Relaxed structures from a DFT study of HfCl4 adsorbed on Mo(110), with half a layer of O in threefold hollows (2×1)

They can include metastable forms and reference structures, such as a clean host or a free molecule. Learned potentials proposed many of the starting structures, and made any amorphous part.

A slab (Cl4HfMo64O8), relaxed in r2SCAN+rVV10 with the first 32 atoms held:
77
Lattice="10.8912 0 0 -3.6304 10.2683 0 0 0 29" pbc="T T F"
Mo 0.908 1.284 5
Mo 3.63 1.284 5
Mo 6.353 1.284 5
Mo 9.076 1.284 5
Mo 0 3.851 5
Mo 2.723 3.851 5
Mo 5.446 3.851 5
Mo 8.168 3.851 5
Mo -0.908 6.418 5
Mo 1.815 6.418 5
Mo 4.538 6.418 5
Mo 7.261 6.418 5
Mo -1.815 8.985 5
Mo 0.908 8.985 5
Mo 3.63 8.985 5
Mo 6.353 8.985 5
Mo 0 0 7.223
Mo 2.723 0 7.223
Mo 5.446 0 7.223
Mo 8.168 0 7.223
Mo -0.908 2.567 7.223
Mo 1.815 2.567 7.223
Mo 4.538 2.567 7.223
Mo 7.261 2.567 7.223
Mo -1.815 5.134 7.223
Mo 0.908 5.134 7.223
Mo 3.63 5.134 7.223
Mo 6.353 5.134 7.223
Mo -2.723 7.701 7.223
Mo 0 7.701 7.223
Mo 2.723 7.701 7.223
Mo 5.446 7.701 7.223
Mo 3.606 1.298 9.43
Mo 9.056 1.292 9.427
Mo 2.708 3.864 9.428
Mo 8.158 3.872 9.438
Mo 1.819 6.431 9.428
Mo 7.258 6.424 9.433
Mo 0.887 9.011 9.415
Mo 6.338 9.005 9.426
Mo 0.898 1.296 9.492
Mo 6.35 1.292 9.483
Mo -0.014 3.865 9.488
Mo 5.425 3.871 9.484
Mo -0.903 6.428 9.484
Mo 4.539 6.426 9.486
Mo -1.825 8.995 9.482
Mo 3.625 8.994 9.479
Mo 5.33 0.059 11.635
Mo 10.777 0.073 11.639
Mo 4.387 2.648 11.622
Mo 9.847 2.615 11.618
Mo 0.936 5.135 11.624
Mo 2.619 7.817 11.6
Mo 8.072 7.768 11.616
Mo 1.806 2.534 11.702
Mo 7.259 2.512 11.678
Mo 6.346 5.092 11.67
Mo 3.509 5.157 11.724
Mo 8.895 5.165 11.724
Mo 0.013 7.684 11.669
Mo 5.472 7.663 11.681
Mo -0.897 10.238 11.703
Mo 4.558 10.234 11.696
O 1.296 0.913 12.816
O 6.726 0.894 12.802
O 5.827 3.451 12.788
O 5.019 6.065 12.821
O -1.404 8.608 12.803
O 4.045 8.608 12.797
O 0.38 3.515 12.909
O -0.375 6.059 12.907
Cl 2.433 5.405 14.082
Cl 8.451 4.522 14.258
Hf -0.006 4.809 14.629
Cl 0.311 2.981 16.036
Cl -0.088 6.595 16.118

A slab (Cl4HfMo64O8), relaxed in r2SCAN+rVV10 with the first 32 atoms held:
77
Lattice="10.8912 0 0 -3.6304 10.2683 0 0 0 29" pbc="T T F"
Mo 0.908 1.284 5
Mo 3.63 1.284 5
Mo 6.353 1.284 5
Mo 9.076 1.284 5
Mo 0 3.851 5
Mo 2.723 3.851 5
Mo 5.446 3.851 5
Mo 8.168 3.851 5
Mo -0.908 6.418 5
Mo 1.815 6.418 5
Mo 4.538 6.418 5
Mo 7.261 6.418 5
Mo -1.815 8.985 5
Mo 0.908 8.985 5
Mo 3.63 8.985 5
Mo 6.353 8.985 5
Mo 0 0 7.223
Mo 2.723 0 7.223
Mo 5.446 0 7.223
Mo 8.168 0 7.223
Mo -0.908 2.567 7.223
Mo 1.815 2.567 7.223
Mo 4.538 2.567 7.223
Mo 7.261 2.567 7.223
Mo -1.815 5.134 7.223
Mo 0.908 5.134 7.223
Mo 3.63 5.134 7.223
Mo 6.353 5.134 7.223
Mo -2.723 7.701 7.223
Mo 0 7.701 7.223
Mo 2.723 7.701 7.223
Mo 5.446 7.701 7.223
Mo 3.616 1.305 9.431
Mo 9.055 1.307 9.418
Mo 2.71 3.865 9.444
Mo 8.147 3.86 9.422
Mo 1.808 6.436 9.445
Mo 7.25 6.43 9.421
Mo 0.898 8.997 9.425
Mo 6.355 9.003 9.42
Mo 0.903 1.294 9.48
Mo 6.345 1.29 9.484
Mo -0.004 3.855 9.479
Mo 5.426 3.867 9.496
Mo -0.927 6.438 9.476
Mo 4.523 6.426 9.497
Mo -1.819 8.993 9.489
Mo 3.627 9 9.478
Mo 5.351 0.051 11.629
Mo 10.786 0.105 11.606
Mo 9.864 2.631 11.631
Mo 4.422 2.659 11.644
Mo 8.926 5.218 11.615
Mo 5.459 7.689 11.58
Mo 1.828 2.538 11.699
Mo 7.275 2.521 11.7
Mo 0.881 5.086 11.659
Mo 6.381 5.096 11.681
Mo 3.502 5.165 11.708
Mo -0.015 7.673 11.661
Mo 2.544 7.763 11.674
Mo 8.045 7.752 11.728
Mo -0.878 10.242 11.684
Mo 4.552 10.235 11.678
O 1.314 0.909 12.799
O 6.757 0.894 12.81
O 0.369 3.461 12.805
O 5.856 3.477 12.811
O -0.53 6.036 12.782
O -1.34 8.643 12.823
O 5.061 6.086 12.901
O 4.173 8.574 12.921
Cl 2.395 6.309 13.929
Cl 7.009 8.111 14.227
Hf 4.696 7.315 14.615
Cl 5.191 5.569 16.073
Cl 3.807 8.918 16.053

A slab (Cl4HfMo64O8), relaxed in r2SCAN+rVV10 with the first 32 atoms held:
77
Lattice="10.8912 0 0 -3.6304 10.2683 0 0 0 29" pbc="T T F"
Mo 0.908 1.284 5
Mo 3.63 1.284 5
Mo 6.353 1.284 5
Mo 9.076 1.284 5
Mo 0 3.851 5
Mo 2.723 3.851 5
Mo 5.446 3.851 5
Mo 8.168 3.851 5
Mo -0.908 6.418 5
Mo 1.815 6.418 5
Mo 4.538 6.418 5
Mo 7.261 6.418 5
Mo -1.815 8.985 5
Mo 0.908 8.985 5
Mo 3.63 8.985 5
Mo 6.353 8.985 5
Mo 0 0 7.223
Mo 2.723 0 7.223
Mo 5.446 0 7.223
Mo 8.168 0 7.223
Mo -0.908 2.567 7.223
Mo 1.815 2.567 7.223
Mo 4.538 2.567 7.223
Mo 7.261 2.567 7.223
Mo -1.815 5.134 7.223
Mo 0.908 5.134 7.223
Mo 3.63 5.134 7.223
Mo 6.353 5.134 7.223
Mo -2.723 7.701 7.223
Mo 0 7.701 7.223
Mo 2.723 7.701 7.223
Mo 5.446 7.701 7.223
Mo 3.615 1.293 9.413
Mo 9.078 1.306 9.441
Mo 2.705 3.872 9.417
Mo 8.153 3.866 9.42
Mo 1.809 6.44 9.437
Mo 7.238 6.429 9.427
Mo 0.909 8.988 9.428
Mo 6.336 8.998 9.433
Mo 0.901 1.293 9.492
Mo 6.362 1.301 9.47
Mo 0.002 3.867 9.478
Mo 5.428 3.864 9.479
Mo -0.909 6.421 9.476
Mo 4.519 6.442 9.501
Mo -1.826 8.987 9.476
Mo 3.617 8.999 9.496
Mo 5.305 0.071 11.622
Mo 4.417 2.667 11.603
Mo 8.955 5.146 11.63
Mo 3.518 5.206 11.635
Mo 8.016 7.79 11.624
Mo 8.207 0.019 11.657
Mo 10.832 0.025 11.688
Mo 1.83 2.534 11.663
Mo 7.214 2.548 11.658
Mo 9.834 2.663 11.681
Mo 0.912 5.072 11.666
Mo 6.364 5.109 11.698
Mo -0.021 7.623 11.671
Mo 2.542 7.728 11.726
Mo 5.459 7.677 11.704
Mo -0.881 10.221 11.657
O 1.431 0.913 12.797
O 0.461 3.489 12.816
O 5.838 3.489 12.805
O -0.559 5.994 12.786
O 4.93 6.041 12.814
O -1.426 8.562 12.785
O 6.842 0.909 12.95
O 4.245 8.662 13.047
Cl 9.668 0.935 13.682
Cl 4.272 0.315 14.092
Hf 2.957 9.623 14.238
Cl 1.867 7.418 14.263
Cl 3.698 10.105 16.389

A slab (Cl4HfMo64O8), relaxed in rev-vdW-DF2 with the first 32 atoms held:
77
Lattice="10.9054 0 0 -3.6351 10.2817 0 0 0 29.0377" pbc="T T F"
Mo 0.909 1.286 5.007
Mo 3.635 1.286 5.007
Mo 6.361 1.286 5.007
Mo 9.088 1.286 5.007
Mo 0 3.856 5.007
Mo 2.727 3.856 5.007
Mo 5.453 3.856 5.007
Mo 8.179 3.856 5.007
Mo -0.909 6.426 5.007
Mo 1.817 6.426 5.007
Mo 4.544 6.426 5.007
Mo 7.27 6.426 5.007
Mo -1.817 8.997 5.007
Mo 0.909 8.997 5.007
Mo 3.635 8.997 5.007
Mo 6.361 8.997 5.007
Mo 0 0 7.232
Mo 2.727 0 7.232
Mo 5.453 0 7.232
Mo 8.179 0 7.232
Mo -0.909 2.57 7.232
Mo 1.817 2.57 7.232
Mo 4.544 2.57 7.232
Mo 7.27 2.57 7.232
Mo -1.817 5.141 7.232
Mo 0.909 5.141 7.232
Mo 3.635 5.141 7.232
Mo 6.361 5.141 7.232
Mo -2.727 7.711 7.232
Mo 0 7.711 7.232
Mo 2.727 7.711 7.232
Mo 5.453 7.711 7.232
Mo 3.609 1.301 9.441
Mo 9.067 1.293 9.437
Mo 2.709 3.869 9.44
Mo 8.166 3.877 9.449
Mo 1.821 6.441 9.437
Mo 7.268 6.432 9.446
Mo 0.887 9.024 9.426
Mo 6.345 9.017 9.437
Mo 0.897 1.297 9.504
Mo 6.355 1.294 9.495
Mo -0.015 3.87 9.497
Mo 5.43 3.875 9.497
Mo -0.908 6.435 9.495
Mo 4.544 6.434 9.498
Mo -1.828 9.006 9.495
Mo 3.629 9.006 9.492
Mo 9.857 2.627 11.628
Mo 4.391 2.656 11.64
Mo 0.919 5.139 11.626
Mo 2.622 7.829 11.615
Mo 8.082 7.785 11.632
Mo 5.333 0.07 11.65
Mo 10.789 0.076 11.655
Mo 1.801 2.544 11.714
Mo 7.261 2.522 11.69
Mo 6.345 5.103 11.679
Mo 3.503 5.175 11.742
Mo 8.907 5.171 11.749
Mo 0.01 7.699 11.678
Mo 5.472 7.679 11.691
Mo -0.906 10.258 11.712
Mo 4.557 10.253 11.706
O 1.301 0.915 12.84
O 6.741 0.898 12.827
O 5.837 3.46 12.815
O 5.029 6.077 12.844
O -1.399 8.622 12.827
O 4.053 8.623 12.822
O 0.387 3.518 12.929
O -0.368 6.074 12.928
Cl 2.465 5.384 14.124
Cl 8.466 4.555 14.278
Hf 0.012 4.821 14.665
Cl 0.277 2.98 16.077
Cl -0.059 6.613 16.157

A slab (Cl4HfMo64O8), relaxed in vdW-DF2 with the first 32 atoms held:
77
Lattice="11.1831 0 0 -3.7277 10.5435 0 0 0 29.7772" pbc="T T F"
Mo 0.932 1.318 5.134
Mo 3.727 1.318 5.134
Mo 6.523 1.318 5.134
Mo 9.319 1.318 5.134
Mo 0 3.954 5.134
Mo 2.796 3.954 5.134
Mo 5.592 3.954 5.134
Mo 8.387 3.954 5.134
Mo -0.932 6.59 5.134
Mo 1.864 6.59 5.134
Mo 4.66 6.59 5.134
Mo 7.456 6.59 5.134
Mo -1.864 9.226 5.134
Mo 0.932 9.226 5.134
Mo 3.727 9.226 5.134
Mo 6.523 9.226 5.134
Mo 0 0 7.417
Mo 2.796 0 7.417
Mo 5.592 0 7.417
Mo 8.387 0 7.417
Mo -0.932 2.636 7.417
Mo 1.864 2.636 7.417
Mo 4.66 2.636 7.417
Mo 7.456 2.636 7.417
Mo -1.864 5.272 7.417
Mo 0.932 5.272 7.417
Mo 3.727 5.272 7.417
Mo 6.523 5.272 7.417
Mo -2.796 7.907 7.417
Mo 0 7.907 7.417
Mo 2.796 7.907 7.417
Mo 5.592 7.907 7.417
Mo 0.924 1.33 9.749
Mo 3.701 1.334 9.685
Mo 6.522 1.327 9.739
Mo 9.299 1.327 9.682
Mo -0.012 3.967 9.738
Mo 2.781 3.967 9.675
Mo 5.572 3.976 9.737
Mo 8.376 3.981 9.696
Mo -0.932 6.602 9.742
Mo 1.872 6.609 9.672
Mo 4.662 6.596 9.743
Mo 7.455 6.599 9.685
Mo -1.869 9.235 9.741
Mo 3.726 9.237 9.733
Mo 6.508 9.248 9.68
Mo 0.907 9.253 9.666
Mo 5.455 0.056 11.949
Mo 4.477 2.732 11.935
Mo 10.093 2.683 11.936
Mo 0.948 5.243 11.891
Mo 2.676 8.033 11.907
Mo 8.278 7.97 11.934
Mo 11.049 0.078 11.955
Mo 1.862 2.596 12.021
Mo 7.466 2.569 11.993
Mo 6.521 5.221 11.978
Mo 0.035 7.876 11.988
Mo 5.634 7.862 11.994
Mo -0.908 10.501 12.021
Mo 4.694 10.501 12.013
Mo 3.561 5.294 12.06
Mo 9.109 5.309 12.053
O 1.33 0.925 13.14
O 6.899 0.906 13.121
O 5.986 3.533 13.103
O 5.15 6.222 13.135
O -1.436 8.822 13.129
O 4.155 8.828 13.116
O 0.397 3.618 13.24
O -0.311 6.204 13.256
Cl 2.594 5.435 14.629
Cl 8.754 4.642 14.674
Hf 0.086 4.951 15.052
Cl 0.325 3.075 16.485
Cl -0.091 6.774 16.556

A slab (Cl4HfMo64O8), relaxed in rev-vdW-DF2 with the first 32 atoms held:
77
Lattice="10.9054 0 0 -3.6351 10.2817 0 0 0 29.0377" pbc="T T F"
Mo 0.909 1.286 5.007
Mo 3.635 1.286 5.007
Mo 6.361 1.286 5.007
Mo 9.088 1.286 5.007
Mo 0 3.856 5.007
Mo 2.727 3.856 5.007
Mo 5.453 3.856 5.007
Mo 8.179 3.856 5.007
Mo -0.909 6.426 5.007
Mo 1.817 6.426 5.007
Mo 4.544 6.426 5.007
Mo 7.27 6.426 5.007
Mo -1.817 8.997 5.007
Mo 0.909 8.997 5.007
Mo 3.635 8.997 5.007
Mo 6.361 8.997 5.007
Mo 0 0 7.232
Mo 2.727 0 7.232
Mo 5.453 0 7.232
Mo 8.179 0 7.232
Mo -0.909 2.57 7.232
Mo 1.817 2.57 7.232
Mo 4.544 2.57 7.232
Mo 7.27 2.57 7.232
Mo -1.817 5.141 7.232
Mo 0.909 5.141 7.232
Mo 3.635 5.141 7.232
Mo 6.361 5.141 7.232
Mo -2.727 7.711 7.232
Mo 0 7.711 7.232
Mo 2.727 7.711 7.232
Mo 5.453 7.711 7.232
Mo 3.62 1.295 9.425
Mo 2.707 3.877 9.428
Mo 8.163 3.872 9.432
Mo 1.811 6.449 9.449
Mo 7.246 6.439 9.438
Mo 0.91 8.998 9.439
Mo 6.342 9.011 9.444
Mo 0.901 1.295 9.503
Mo 6.368 1.3 9.481
Mo 9.089 1.309 9.452
Mo 0.002 3.871 9.49
Mo 5.435 3.868 9.49
Mo -0.912 6.429 9.488
Mo 4.524 6.449 9.512
Mo -1.829 8.999 9.489
Mo 3.621 9.01 9.509
Mo 5.316 0.067 11.646
Mo 4.421 2.676 11.616
Mo 3.52 5.214 11.65
Mo 8.963 5.166 11.645
Mo 8.026 7.803 11.643
Mo 8.208 0.023 11.667
Mo 10.845 0.032 11.697
Mo 1.827 2.541 11.675
Mo 7.217 2.556 11.669
Mo 9.846 2.672 11.699
Mo 0.906 5.085 11.679
Mo 6.364 5.122 11.708
Mo -0.026 7.638 11.681
Mo 2.542 7.743 11.746
Mo 5.459 7.693 11.715
Mo -0.887 10.236 11.665
O 1.437 0.914 12.819
O 0.466 3.497 12.841
O 5.849 3.496 12.829
O -0.553 6.007 12.812
O 4.939 6.052 12.838
O -1.423 8.577 12.81
O 6.853 0.922 12.973
O 4.268 8.682 13.07
Cl 9.687 0.95 13.693
Cl 4.288 0.3 14.126
Cl 1.9 7.421 14.288
Hf 2.977 9.642 14.275
Cl 3.751 10.124 16.424

A slab (Cl4HfMo64O8), relaxed in vdW-DF2 with the first 32 atoms held:
77
Lattice="11.1831 0 0 -3.7277 10.5435 0 0 0 29.7772" pbc="T T F"
Mo 0.932 1.318 5.134
Mo 3.727 1.318 5.134
Mo 6.523 1.318 5.134
Mo 9.319 1.318 5.134
Mo 0 3.954 5.134
Mo 2.796 3.954 5.134
Mo 5.592 3.954 5.134
Mo 8.387 3.954 5.134
Mo -0.932 6.59 5.134
Mo 1.864 6.59 5.134
Mo 4.66 6.59 5.134
Mo 7.456 6.59 5.134
Mo -1.864 9.226 5.134
Mo 0.932 9.226 5.134
Mo 3.727 9.226 5.134
Mo 6.523 9.226 5.134
Mo 0 0 7.417
Mo 2.796 0 7.417
Mo 5.592 0 7.417
Mo 8.387 0 7.417
Mo -0.932 2.636 7.417
Mo 1.864 2.636 7.417
Mo 4.66 2.636 7.417
Mo 7.456 2.636 7.417
Mo -1.864 5.272 7.417
Mo 0.932 5.272 7.417
Mo 3.727 5.272 7.417
Mo 6.523 5.272 7.417
Mo -2.796 7.907 7.417
Mo 0 7.907 7.417
Mo 2.796 7.907 7.417
Mo 5.592 7.907 7.417
Mo 3.703 1.338 9.645
Mo 6.534 1.337 9.718
Mo 9.321 1.349 9.701
Mo 0.005 3.974 9.732
Mo 2.78 3.978 9.678
Mo 5.582 3.965 9.739
Mo 8.37 3.969 9.676
Mo -0.931 6.595 9.733
Mo 1.854 6.614 9.681
Mo 7.438 6.608 9.696
Mo -1.876 9.237 9.735
Mo 0.931 9.227 9.673
Mo 3.729 9.231 9.744
Mo 6.502 9.245 9.69
Mo 0.923 1.331 9.754
Mo 4.646 6.615 9.756
Mo 5.439 0.129 11.843
Mo 4.527 2.709 11.937
Mo 3.59 5.364 11.939
Mo 8.406 0.004 11.969
Mo 11.106 0.011 12.012
Mo 1.896 2.589 11.979
Mo 7.405 2.593 11.99
Mo 10.059 2.748 12.013
Mo 0.949 5.208 11.979
Mo 6.545 5.232 12.021
Mo 9.182 5.259 11.958
Mo -0.004 7.818 11.985
Mo 2.6 7.918 12.033
Mo 5.598 7.886 12.027
Mo 8.213 8.042 11.95
Mo -0.863 10.489 11.965
O 1.493 0.916 13.114
O 0.487 3.583 13.133
O 5.976 3.565 13.141
O -0.591 6.152 13.104
O 5.075 6.203 13.135
O -1.42 8.809 13.108
O 6.932 0.817 13.325
O 4.213 8.905 13.289
Cl 9.956 1.03 14.071
Cl 1.971 7.611 14.746
Hf 3.009 9.89 14.803
Cl 4.676 0.359 15.522
Cl 4.433 10.024 16.674
